Relaxed crystal structures

ScSi (Cmcm), relaxed in r2SCAN+rVV10:
{"group": "Cmcm", "cell": {"a": 3.983, "b": 9.873, "c": 3.657}, "sites": [["Sc", "4c", 0, 0.1391, 0.25], ["Si", "4c", 0, 0.4192, 0.25]]}

CaGe (Cmcm), relaxed in r2SCAN+rVV10:
{"group": "Cmcm", "cell": {"a": 4.54, "b": 10.742, "c": 3.991}, "sites": [["Ca", "4c", 0, 0.1365, 0.25], ["Ge", "4c", 0, 0.4241, 0.25]]}

YAu (Cmcm), relaxed in r2SCAN+rVV10:
{"group": "Cmcm", "cell": {"a": 3.716, "b": 10.928, "c": 4.62}, "sites": [["Y", "4c", 0, 0.1386, 0.25], ["Au", "4c", 0, 0.4127, 0.25]]}

CaAu (Cmcm), relaxed in r2SCAN+rVV10:
{"group": "Cmcm", "cell": {"a": 3.951, "b": 10.989, "c": 4.561}, "sites": [["Ca", "4c", 0, 0.1403, 0.25], ["Au", "4c", 0, 0.4196, 0.25]]}
